Relaxed crystal structures

Hf3Co2Zn3 (Cmcm), relaxed in r2SCAN:
{"group": "Cmcm", "cell": {"a": 3.878, "b": 9.924, "c": 13.359}, "sites": [["Hf", "8f", 0, 0.4085, 0.1078], ["Hf", "4c", 0, 0.1415, 0.25], ["Co", "8f", 0, 0.279, 0.5933], ["Zn", "8f", 0, 0.1082, 0.0435], ["Zn", "4c", 0, 0.8503, 0.25]]}

Hf4Co2In5 (P2/m), relaxed in r2SCAN:
{"group": "P2/m", "cell": {"a": 7.505, "b": 3.219, "c": 9.064, "beta": 94.56}, "sites": [["Hf", "2m", 0.3016, 0, 0.5622], ["Hf", "2m", 0.3131, 0, 0.156], ["Co", "2n", 0.4235, 0.5, 0.3658], ["In", "1b", 0, 0.5, 0], ["In", "2n", 0.0385, 0.5, 0.3335], ["In", "2n", 0.3449, 0.5, 0.8598]]}

Hf4Co2In5 (Pbam), relaxed in r2SCAN:
{"group": "Pbam", "cell": {"a": 17.473, "b": 7.477, "c": 3.313}, "sites": [["In", "2a", 0, 0, 0], ["Hf", "4g", 0.2217, 0.2943, 0], ["Hf", "4g", 0.4139, 0.1597, 0], ["Co", "4h", 0.3067, 0.0823, 0.5], ["In", "4h", 0.5678, 0.175, 0.5], ["In", "4h", 0.844, 0.028, 0.5]]}
